Relaxed crystal structures

Cu2CrS4 (P-42m), relaxed in r2SCAN+rVV10:
{"group": "P-42m", "cell": {"a": 5.207, "c": 5.124}, "sites": [["Cu", "2e", 0.5, 0, 0], ["Cr", "1a", 0, 0, 0], ["S", "4n", 0.2301, 0.2301, 0.2503]]}

Sb2S (P-3m1), relaxed in r2SCAN+rVV10:
{"group": "P-3m1", "cell": {"a": 4.096, "c": 16.978}, "sites": [["Sb", "2c", 0, 0, 0.3291], ["Sb", "2d", "1/3", "2/3", 0.0988], ["Sb", "2d", "1/3", "2/3", 0.4234], ["S", "1a", 0, 0, 0], ["S", "2d", "1/3", "2/3", 0.8224]]}

Sb2S (P21/m), relaxed in r2SCAN+rVV10:
{"group": "P2_1/m", "cell": {"a": 8.661, "b": 4.176, "c": 5.863, "beta": 115.95}, "sites": [["Sb", "2e", 0.0763, 0.25, 0.1847], ["Sb", "2e", 0.5706, 0.25, 0.904], ["S", "2e", 0.8358, 0.25, 0.3025]]}

Tl3InS2 (C2/m), relaxed in r2SCAN+rVV10:
{"group": "C2/m", "cell": {"a": 17.061, "b": 3.938, "c": 12.939, "beta": 127.9}, "sites": [["Tl", "4i", 0.0641, 0, 0.196], ["Tl", "4i", 0.1982, 0, 0.5996], ["Tl", "4i", 0.3336, 0, 0.9534], ["In", "4i", 0.4352, 0, 0.3329], ["S", "4i", 0.1293, 0, 0.8523], ["S", "4i", 0.3854, 0, 0.6101]]}

Tl2S (R-3m), no spin, relaxed in r2SCAN+rVV10:
{"group": "R-3m", "cell": {"a": 4.064, "c": 18.854}, "sites": [["Tl", "6c", 0, 0, 0.2429], ["S", "3a", 0, 0, 0]]}

Tl3InS2 (P3m1), relaxed in r2SCAN+rVV10:
{"group": "P3m1", "cell": {"a": 4.083, "c": 11.781}, "sites": [["S", "1a", 0, 0, 0], ["In", "1b", "1/3", "2/3", 0.125], ["Tl", "1c", "2/3", "1/3", 0.3278], ["S", "1a", 0, 0, 0.4764], ["Tl", "1b", "1/3", "2/3", 0.6132], ["Tl", "1c", "2/3", "1/3", 0.8427]]}

Tl3InS2 (P31m), relaxed in r2SCAN+rVV10:
{"group": "P31m", "cell": {"a": 6.925, "c": 12.147}, "sites": [["S", "2b", "1/3", "2/3", 0], ["S", "1a", 0, 0, 0.9255], ["In", "3c", 0.2885, 0, 0.1017], ["Tl", "3c", 0.6311, 0, 0.3171], ["S", "2b", "1/3", "2/3", 0.4837], ["S", "1a", 0, 0, 0.4192], ["Tl", "3c", 0.2938, 0, 0.5978], ["Tl", "3c", 0.6259, 0, 0.8269]]}
